Relaxed surfaces of HfZr3O (Pm-3m)

Miller indices refer to the conventional cell with roughly a = 4.6 Å. A slab's termination, or an adsorbate's site, needn't be the most stable one. Unless it was free, the lattice is the bulk crystal's, which may come from another functional.

A (100) slab with H added as an adsorbate (HHf4O4Zr12), relaxed in RPBE with the first 10 atoms held:
21
Lattice="4.5733 4.5733 0 -4.5733 4.5733 0 0 0 21.86" pbc="T T F"
O -2.287 2.287 6.077
O 2.287 2.287 6.077
Zr 0 2.287 6.372
Zr -2.287 4.573 6.372
Zr 2.287 4.573 6.372
Zr 0 6.86 6.372
Hf 0 0 8.537
Zr -2.287 2.287 8.537
Zr 2.287 2.287 8.537
Hf 0 4.573 8.537
O -2.285 2.288 10.777
O 2.282 2.282 10.805
Zr 0.008 2.286 10.861
Zr -2.288 4.581 10.861
Zr 2.292 4.575 10.875
Zr 0.002 6.865 10.875
Zr -2.282 2.291 13.019
Hf -0.007 4.566 12.992
Zr 2.358 2.358 13.069
Hf 4.534 4.534 13.091
H 3.471 3.471 14.454

A (100) slab with H added as an adsorbate (HHf4O4Zr12), relaxed in RPBE with the first 10 atoms held:
21
Lattice="4.5733 4.5733 0 -4.5733 4.5733 0 0 0 21.86" pbc="T T F"
O -2.287 2.287 6.077
O 2.287 2.287 6.077
Zr 0 2.287 6.372
Zr -2.287 4.573 6.372
Zr 2.287 4.573 6.372
Zr 0 6.86 6.372
Hf 0 0 8.537
Zr -2.287 2.287 8.537
Zr 2.287 2.287 8.537
Hf 0 4.573 8.537
O -2.285 2.287 10.791
O 2.285 2.287 10.791
Zr 0 2.287 10.881
Zr -2.287 4.573 10.879
Zr 2.287 4.573 10.879
Zr 0 6.86 10.886
Hf 0 4.576 13.033
Hf 0 9.144 13.033
H 0 2.287 13.111
Zr -2.271 6.86 13.061
Zr 2.271 6.86 13.061

A (100) slab with H added as an adsorbate (HHf4O4Zr12), relaxed in RPBE with the first 10 atoms held:
21
Lattice="4.5733 4.5733 0 -4.5733 4.5733 0 0 0 21.86" pbc="T T F"
O -2.287 2.287 6.077
O 2.287 2.287 6.077
Zr 0 2.287 6.372
Zr -2.287 4.573 6.372
Zr 2.287 4.573 6.372
Zr 0 6.86 6.372
Hf 0 0 8.537
Zr -2.287 2.287 8.537
Zr 2.287 2.287 8.537
Hf 0 4.573 8.537
Zr 0 2.287 10.832
O -2.282 6.86 10.798
O 2.281 6.86 10.798
Zr -2.287 4.573 10.896
Zr 2.286 4.573 10.896
Zr 0 6.86 10.887
Hf -0.001 0.023 13.06
Zr -2.217 2.287 13.066
Zr 2.217 2.287 13.065
Hf -0.001 4.55 13.06
H 0.005 2.287 13.92
